Relaxed structures from a DFT study of the Cu vacancy on fcc Cu(331)

They can include metastable forms and reference structures, such as a clean host or a free molecule. Learned potentials proposed many of the starting structures, and made any amorphous part.

A slab (Cu179), relaxed in r2SCAN with the first 108 atoms held:
179
Lattice="7.5851 11.0209 0 -7.5851 11.0209 0 0 0 26" pbc="T T F"
Cu -2.528 6.381 6.5
Cu 0 6.381 6.5
Cu 2.528 6.381 6.5
Cu -6.321 11.891 6.5
Cu -3.793 11.891 6.5
Cu -1.264 11.891 6.5
Cu 1.264 11.891 6.5
Cu 3.793 11.891 6.5
Cu 6.321 11.891 6.5
Cu -2.528 17.401 6.5
Cu 0 17.401 6.5
Cu 2.528 17.401 6.5
Cu -1.264 4.35 7.32
Cu 1.264 4.35 7.32
Cu -5.057 9.861 7.32
Cu -2.528 9.861 7.32
Cu 0 9.861 7.32
Cu 2.528 9.861 7.32
Cu 5.057 9.861 7.32
Cu -3.793 15.371 7.32
Cu -1.264 15.371 7.32
Cu 1.264 15.371 7.32
Cu 3.793 15.371 7.32
Cu 0 20.882 7.32
Cu 0 2.32 8.141
Cu -3.793 7.831 8.141
Cu -1.264 7.831 8.141
Cu 1.264 7.831 8.141
Cu 3.793 7.831 8.141
Cu -5.057 13.341 8.141
Cu -2.528 13.341 8.141
Cu 0 13.341 8.141
Cu 2.528 13.341 8.141
Cu 5.057 13.341 8.141
Cu -1.264 18.852 8.141
Cu 1.264 18.852 8.141
Cu -2.528 5.801 8.961
Cu 0 5.801 8.961
Cu 2.528 5.801 8.961
Cu -6.321 11.311 8.961
Cu -3.793 11.311 8.961
Cu -1.264 11.311 8.961
Cu 1.264 11.311 8.961
Cu 3.793 11.311 8.961
Cu 6.321 11.311 8.961
Cu -2.528 16.821 8.961
Cu 0 16.821 8.961
Cu 2.528 16.821 8.961
Cu -1.264 3.77 9.781
Cu 1.264 3.77 9.781
Cu -5.057 9.281 9.781
Cu -2.528 9.281 9.781
Cu 0 9.281 9.781
Cu 2.528 9.281 9.781
Cu 5.057 9.281 9.781
Cu -3.793 14.791 9.781
Cu -1.264 14.791 9.781
Cu 1.264 14.791 9.781
Cu 3.793 14.791 9.781
Cu 0 20.302 9.781
Cu 0 1.74 10.602
Cu -3.793 7.251 10.602
Cu -1.264 7.251 10.602
Cu 1.264 7.251 10.602
Cu 3.793 7.251 10.602
Cu -5.057 12.761 10.602
Cu -2.528 12.761 10.602
Cu 0 12.761 10.602
Cu 2.528 12.761 10.602
Cu 5.057 12.761 10.602
Cu -1.264 18.271 10.602
Cu 1.264 18.271 10.602
Cu -2.528 5.22 11.422
Cu 0 5.22 11.422
Cu 2.528 5.22 11.422
Cu -6.321 10.731 11.422
Cu -3.793 10.731 11.422
Cu -1.264 10.731 11.422
Cu 1.264 10.731 11.422
Cu 3.793 10.731 11.422
Cu 6.321 10.731 11.422
Cu -2.528 16.241 11.422
Cu 0 16.241 11.422
Cu 2.528 16.241 11.422
Cu -1.264 3.19 12.242
Cu 1.264 3.19 12.242
Cu -5.057 8.701 12.242
Cu -2.528 8.701 12.242
Cu 0 8.701 12.242
Cu 2.528 8.701 12.242
Cu 5.057 8.701 12.242
Cu -3.793 14.211 12.242
Cu -1.264 14.211 12.242
Cu 1.264 14.211 12.242
Cu 3.793 14.211 12.242
Cu 0 19.722 12.242
Cu 0 1.16 13.062
Cu -3.793 6.671 13.062
Cu -1.264 6.671 13.062
Cu 1.264 6.671 13.062
Cu 3.793 6.671 13.062
Cu -5.057 12.181 13.062
Cu -2.528 12.181 13.062
Cu 0 12.181 13.062
Cu 2.528 12.181 13.062
Cu 5.057 12.181 13.062
Cu -1.264 17.692 13.062
Cu 1.264 17.692 13.062
Cu -2.528 4.632 13.879
Cu 0 4.633 13.876
Cu 2.534 4.633 13.87
Cu -6.318 10.146 13.885
Cu -3.79 10.145 13.884
Cu -1.265 10.145 13.884
Cu 1.262 10.146 13.885
Cu 3.793 10.143 13.883
Cu 6.322 10.143 13.883
Cu -2.527 15.649 13.878
Cu -0.004 15.654 13.871
Cu 2.529 15.654 13.876
Cu -1.264 2.607 14.697
Cu 1.267 2.609 14.691
Cu -5.055 8.124 14.7
Cu -2.527 8.123 14.702
Cu 0 8.124 14.7
Cu 2.529 8.125 14.701
Cu 5.058 8.117 14.701
Cu 1.262 13.63 14.691
Cu 3.793 13.628 14.698
Cu -3.777 13.653 14.703
Cu -1.278 13.653 14.702
Cu 0.002 19.145 14.702
Cu 0.006 0.563 15.505
Cu -3.792 6.073 15.5
Cu -1.264 6.074 15.499
Cu 1.267 6.072 15.493
Cu 3.802 6.051 15.485
Cu -5.047 11.595 15.502
Cu -2.527 11.61 15.501
Cu -0.006 11.595 15.502
Cu 2.525 11.583 15.505
Cu 5.058 11.579 15.505
Cu -1.272 17.073 15.486
Cu 1.263 17.093 15.494
Cu 2.525 4.014 16.335
Cu 0.006 15.034 16.336
Cu -2.527 4.011 16.377
Cu -0.008 4.011 16.369
Cu -6.319 9.519 16.395
Cu -3.79 9.526 16.388
Cu -1.264 9.526 16.388
Cu 1.265 9.518 16.394
Cu 3.795 9.514 16.391
Cu 6.321 9.514 16.391
Cu 2.538 15.032 16.37
Cu 2.545 7.496 17.146
Cu 5.058 7.48 17.142
Cu -3.782 13.097 17.133
Cu -1.271 13.095 17.133
Cu -0.014 18.518 17.147
Cu -1.262 2.02 17.158
Cu 1.273 2.038 17.157
Cu -5.063 7.517 17.155
Cu -2.528 7.527 17.158
Cu 0.008 7.517 17.155
Cu 3.793 13.041 17.159
Cu 1.259 13.059 17.158
Cu 1.279 5.488 17.848
Cu -2.528 11.076 17.846
Cu -3.762 16.453 17.795
Cu -1.291 16.454 17.797
Cu 1.253 16.51 17.849
Cu 0.006 0.018 17.861
Cu -3.795 5.515 17.859
Cu -1.26 5.514 17.858
Cu 2.524 11.039 17.862
Cu 5.058 11.031 17.863
Cu -5.048 11.06 17.854
Cu -0.006 11.057 17.855
